Relaxed surfaces of Sc3Mn18Sn19 (P6/mmm)

Miller indices refer to the conventional cell with roughly a = 5.6 Å, c = 28.2 Å. A slab's termination, or an adsorbate's site, needn't be the most stable one. Unless it was free, the lattice is the bulk crystal's, which may come from another functional.

A (0001) slab (36 Mn, 6 Sc and 38 Sn atoms, net moment 0.4 μB), relaxed in r2SCAN with the first 66 atoms held:
80
Lattice="5.6082 0 0 -2.8041 4.8568 0 0 0 70.2451" pbc="T T F"
Mn 2.804 0 12.199
Mn -1.402 2.428 12.199
Mn 1.402 2.428 12.199
Sn 0 0 13.175
Sn 2.804 1.619 14.559
Sn 0 3.238 14.559
Sn 0 0 16.173
Mn 2.804 0 16.917
Mn -1.402 2.428 16.917
Mn 1.402 2.428 16.917
Sc 0 0 19.169
Sn 2.804 1.619 19.169
Sn 0 3.238 19.169
Mn 2.804 0 21.42
Mn -1.402 2.428 21.42
Mn 1.402 2.428 21.42
Sn 0 0 22.164
Sn 2.804 1.619 23.779
Sn 0 3.238 23.779
Sn 0 0 25.163
Mn 2.804 0 26.139
Mn -1.402 2.428 26.139
Mn 1.402 2.428 26.139
Sc 0 0 27.992
Sn 2.804 1.619 28.434
Sn 0 3.238 28.434
Sn 0 0 30.887
Mn 2.804 0 30.866
Mn -1.402 2.428 30.866
Mn 1.402 2.428 30.866
Sn 0 0 33.711
Sn 2.804 1.619 33.711
Sn 0 3.238 33.711
Sn 0 0 36.534
Mn 2.804 0 36.556
Mn -1.402 2.428 36.556
Mn 1.402 2.428 36.556
Sn 2.804 1.619 38.988
Sn 0 3.238 38.988
Sc 0 0 39.429
Mn 2.804 0 41.283
Mn -1.402 2.428 41.283
Mn 1.402 2.428 41.283
Sn 0 0 42.259
Sn 2.804 1.619 43.643
Sn 0 3.238 43.643
Sn 0 0 45.257
Mn 2.804 0 46.001
Mn -1.402 2.428 46.001
Mn 1.402 2.428 46.001
Sc 0 0 48.253
Sn 2.804 1.619 48.253
Sn 0 3.238 48.253
Mn 2.804 0 50.505
Mn -1.402 2.428 50.505
Mn 1.402 2.428 50.505
Sn 0 0 51.249
Sn 2.804 1.619 52.863
Sn 0 3.238 52.863
Sn 0 0 54.247
Mn 2.804 0 55.223
Mn -1.402 2.428 55.223
Mn 1.402 2.428 55.223
Sc 0 0 57.077
Sn 2.804 1.619 57.518
Sn 0 3.238 57.518
Sn 0 0 6.999
Mn 2.804 0 7.638
Mn -1.402 2.428 7.638
Mn 1.402 2.428 7.638
Sn 2.804 1.619 9.955
Sn 0 3.238 9.955
Sc 0 0 10.186
Mn 2.804 0 59.807
Mn -1.402 2.428 59.807
Mn 1.402 2.428 59.807
Sn 0 0 60.166
Sn 2.804 1.619 62.292
Sn 0 3.238 62.292
Sn 0 0 63.086

A (0001) slab (36 Mn, 6 Sc and 38 Sn atoms, net moment 0.4 μB), relaxed in RPBE with the first 66 atoms held:
80
Lattice="5.5059 0 0 -2.7529 4.7682 0 0 0 69.6709" pbc="T T F"
Mn 2.753 0 12.174
Mn -1.376 2.384 12.174
Mn 1.376 2.384 12.174
Sn 0 0 13.124
Sn 2.753 1.589 14.492
Sn 0 3.179 14.492
Sn 0 0 16.095
Mn 2.753 0 16.791
Mn -1.376 2.384 16.791
Mn 1.376 2.384 16.791
Sc 0 0 19.031
Sn 2.753 1.589 19.031
Sn 0 3.179 19.031
Mn 2.753 0 21.271
Mn -1.376 2.384 21.271
Mn 1.376 2.384 21.271
Sn 0 0 21.967
Sn 2.753 1.589 23.57
Sn 0 3.179 23.57
Sn 0 0 24.938
Mn 2.753 0 25.888
Mn -1.376 2.384 25.888
Mn 1.376 2.384 25.888
Sc 0 0 27.728
Sn 2.753 1.589 28.169
Sn 0 3.179 28.169
Sn 0 0 30.612
Mn 2.753 0 30.586
Mn -1.376 2.384 30.586
Mn 1.376 2.384 30.586
Sn 0 0 33.428
Sn 2.753 1.589 33.428
Sn 0 3.179 33.428
Sn 0 0 36.243
Mn 2.753 0 36.269
Mn -1.376 2.384 36.269
Mn 1.376 2.384 36.269
Sn 2.753 1.589 38.686
Sn 0 3.179 38.686
Sc 0 0 39.127
Mn 2.753 0 40.968
Mn -1.376 2.384 40.968
Mn 1.376 2.384 40.968
Sn 0 0 41.918
Sn 2.753 1.589 43.285
Sn 0 3.179 43.285
Sn 0 0 44.888
Mn 2.753 0 45.585
Mn -1.376 2.384 45.585
Mn 1.376 2.384 45.585
Sc 0 0 47.824
Sn 2.753 1.589 47.824
Sn 0 3.179 47.824
Mn 2.753 0 50.064
Mn -1.376 2.384 50.064
Mn 1.376 2.384 50.064
Sn 0 0 50.76
Sn 2.753 1.589 52.363
Sn 0 3.179 52.363
Sn 0 0 53.731
Mn 2.753 0 54.681
Mn -1.376 2.384 54.681
Mn 1.376 2.384 54.681
Sc 0 0 56.522
Sn 2.753 1.589 56.962
Sn 0 3.179 56.962
Sn 0 0 6.951
Mn 2.753 0 7.649
Mn -1.376 2.384 7.649
Mn 1.376 2.384 7.649
Sn 2.753 1.589 9.956
Sn 0 3.179 9.956
Sc 0 0 10.146
Mn 2.753 0 59.231
Mn -1.376 2.384 59.231
Mn 1.376 2.384 59.231
Sn 0 0 59.718
Sn 2.753 1.589 61.678
Sn 0 3.179 61.678
Sn 0 0 62.761

A (0001) slab with H added as an adsorbate (1 H, 36 Mn, 6 Sc and 38 Sn atoms, net moment 2 μB), relaxed in RPBE with the first 73 atoms held:
81
Lattice="5.5059 0 0 -2.7529 4.7682 0 0 0 69.6709" pbc="T T F"
Sn 0 0 5.66
Sn 2.753 1.589 6.743
Sn 0 3.179 6.743
Sn 0 0 8.703
Mn 2.753 0 9.19
Mn -1.376 2.384 9.19
Mn 1.376 2.384 9.19
Sn 2.753 1.589 11.459
Sn 0 3.179 11.459
Sc 0 0 11.899
Mn 2.753 0 13.74
Mn -1.376 2.384 13.74
Mn 1.376 2.384 13.74
Sn 0 0 14.69
Sn 2.753 1.589 16.058
Sn 0 3.179 16.058
Sn 0 0 17.661
Mn 2.753 0 18.357
Mn -1.376 2.384 18.357
Mn 1.376 2.384 18.357
Sc 0 0 20.597
Sn 2.753 1.589 20.597
Sn 0 3.179 20.597
Mn 2.753 0 22.836
Mn -1.376 2.384 22.836
Mn 1.376 2.384 22.836
Sn 0 0 23.533
Sn 2.753 1.589 25.136
Sn 0 3.179 25.136
Sn 0 0 26.503
Mn 2.753 0 27.453
Mn -1.376 2.384 27.453
Mn 1.376 2.384 27.453
Sc 0 0 29.294
Sn 2.753 1.589 29.734
Sn 0 3.179 29.734
Sn 0 0 32.178
Mn 2.753 0 32.152
Mn -1.376 2.384 32.152
Mn 1.376 2.384 32.152
Sn 0 0 34.993
Sn 2.753 1.589 34.993
Sn 0 3.179 34.993
Sn 0 0 37.809
Mn 2.753 0 37.835
Mn -1.376 2.384 37.835
Mn 1.376 2.384 37.835
Sn 2.753 1.589 40.252
Sn 0 3.179 40.252
Sc 0 0 40.693
Mn 2.753 0 42.533
Mn -1.376 2.384 42.533
Mn 1.376 2.384 42.533
Sn 0 0 43.483
Sn 2.753 1.589 44.851
Sn 0 3.179 44.851
Sn 0 0 46.454
Mn 2.753 0 47.15
Mn -1.376 2.384 47.15
Mn 1.376 2.384 47.15
Sc 0 0 49.39
Sn 2.753 1.589 49.39
Sn 0 3.179 49.39
Mn 2.753 0 51.63
Mn -1.376 2.384 51.63
Mn 1.376 2.384 51.63
Sn 0 0 52.326
Sn 2.753 1.589 53.929
Sn 0 3.179 53.929
Sn 0 0 55.297
Mn 2.753 0 56.247
Mn -1.376 2.384 56.247
Mn 1.376 2.384 56.247
Sc 0 0 58.271
Sn 2.753 1.589 58.48
Sn 0 3.179 58.453
Mn 2.753 0.002 60.758
Mn 1.379 2.383 60.758
Mn 4.127 2.383 60.758
Sn 0 0 61.424
H 0 3.179 61.634

A (0001) slab with Cl added as an adsorbate (1 Cl, 36 Mn, 6 Sc and 38 Sn atoms, net moment 1.6 μB), relaxed in RPBE with the first 73 atoms held:
81
Lattice="5.5059 0 0 -2.7529 4.7682 0 0 0 69.6709" pbc="T T F"
Sn 0 0 5.66
Sn 2.753 1.589 6.743
Sn 0 3.179 6.743
Sn 0 0 8.703
Mn 2.753 0 9.19
Mn -1.376 2.384 9.19
Mn 1.376 2.384 9.19
Sn 2.753 1.589 11.459
Sn 0 3.179 11.459
Sc 0 0 11.899
Mn 2.753 0 13.74
Mn -1.376 2.384 13.74
Mn 1.376 2.384 13.74
Sn 0 0 14.69
Sn 2.753 1.589 16.058
Sn 0 3.179 16.058
Sn 0 0 17.661
Mn 2.753 0 18.357
Mn -1.376 2.384 18.357
Mn 1.376 2.384 18.357
Sc 0 0 20.597
Sn 2.753 1.589 20.597
Sn 0 3.179 20.597
Mn 2.753 0 22.836
Mn -1.376 2.384 22.836
Mn 1.376 2.384 22.836
Sn 0 0 23.533
Sn 2.753 1.589 25.136
Sn 0 3.179 25.136
Sn 0 0 26.503
Mn 2.753 0 27.453
Mn -1.376 2.384 27.453
Mn 1.376 2.384 27.453
Sc 0 0 29.294
Sn 2.753 1.589 29.734
Sn 0 3.179 29.734
Sn 0 0 32.178
Mn 2.753 0 32.152
Mn -1.376 2.384 32.152
Mn 1.376 2.384 32.152
Sn 0 0 34.993
Sn 2.753 1.589 34.993
Sn 0 3.179 34.993
Sn 0 0 37.809
Mn 2.753 0 37.835
Mn -1.376 2.384 37.835
Mn 1.376 2.384 37.835
Sn 2.753 1.589 40.252
Sn 0 3.179 40.252
Sc 0 0 40.693
Mn 2.753 0 42.533
Mn -1.376 2.384 42.533
Mn 1.376 2.384 42.533
Sn 0 0 43.483
Sn 2.753 1.589 44.851
Sn 0 3.179 44.851
Sn 0 0 46.454
Mn 2.753 0 47.15
Mn -1.376 2.384 47.15
Mn 1.376 2.384 47.15
Sc 0 0 49.39
Sn 2.753 1.589 49.39
Sn 0 3.179 49.39
Mn 2.753 0 51.63
Mn -1.376 2.384 51.63
Mn 1.376 2.384 51.63
Sn 0 0 52.326
Sn 2.753 1.589 53.929
Sn 0 3.179 53.929
Sn 0 0 55.297
Mn 2.753 0 56.247
Mn -1.376 2.384 56.247
Mn 1.376 2.384 56.247
Sc 0 0 58.202
Sn 2.753 1.589 58.488
Sn 0 3.179 58.468
Mn 2.753 0.015 60.783
Mn 1.389 2.377 60.783
Mn 4.117 2.377 60.783
Sn 0 0 61.263
Cl 0 3.179 62.708

A (0001) slab (36 Mn, 6 Sc and 38 Sn atoms, net moment 0.6 μB), relaxed in RPBE with the first 73 atoms held:
80
Lattice="5.5059 0 0 -2.7529 4.7682 0 0 0 69.6709" pbc="T T F"
Sn 0 0 5.66
Sn 2.753 1.589 6.743
Sn 0 3.179 6.743
Sn 0 0 8.703
Mn 2.753 0 9.19
Mn -1.376 2.384 9.19
Mn 1.376 2.384 9.19
Sn 2.753 1.589 11.459
Sn 0 3.179 11.459
Sc 0 0 11.899
Mn 2.753 0 13.74
Mn -1.376 2.384 13.74
Mn 1.376 2.384 13.74
Sn 0 0 14.69
Sn 2.753 1.589 16.058
Sn 0 3.179 16.058
Sn 0 0 17.661
Mn 2.753 0 18.357
Mn -1.376 2.384 18.357
Mn 1.376 2.384 18.357
Sc 0 0 20.597
Sn 2.753 1.589 20.597
Sn 0 3.179 20.597
Mn 2.753 0 22.836
Mn -1.376 2.384 22.836
Mn 1.376 2.384 22.836
Sn 0 0 23.533
Sn 2.753 1.589 25.136
Sn 0 3.179 25.136
Sn 0 0 26.503
Mn 2.753 0 27.453
Mn -1.376 2.384 27.453
Mn 1.376 2.384 27.453
Sc 0 0 29.294
Sn 2.753 1.589 29.734
Sn 0 3.179 29.734
Sn 0 0 32.178
Mn 2.753 0 32.152
Mn -1.376 2.384 32.152
Mn 1.376 2.384 32.152
Sn 0 0 34.993
Sn 2.753 1.589 34.993
Sn 0 3.179 34.993
Sn 0 0 37.809
Mn 2.753 0 37.835
Mn -1.376 2.384 37.835
Mn 1.376 2.384 37.835
Sn 2.753 1.589 40.252
Sn 0 3.179 40.252
Sc 0 0 40.693
Mn 2.753 0 42.533
Mn -1.376 2.384 42.533
Mn 1.376 2.384 42.533
Sn 0 0 43.483
Sn 2.753 1.589 44.851
Sn 0 3.179 44.851
Sn 0 0 46.454
Mn 2.753 0 47.15
Mn -1.376 2.384 47.15
Mn 1.376 2.384 47.15
Sc 0 0 49.39
Sn 2.753 1.589 49.39
Sn 0 3.179 49.39
Mn 2.753 0 51.63
Mn -1.376 2.384 51.63
Mn 1.376 2.384 51.63
Sn 0 0 52.326
Sn 2.753 1.589 53.929
Sn 0 3.179 53.929
Sn 0 0 55.297
Mn 2.753 0 56.247
Mn -1.376 2.384 56.247
Mn 1.376 2.384 56.247
Sc 0 0 58.28
Sn 2.753 1.589 58.463
Sn 0 3.179 58.463
Mn 2.753 0 60.772
Mn -1.376 2.384 60.772
Mn 1.376 2.384 60.772
Sn 0 0 61.469
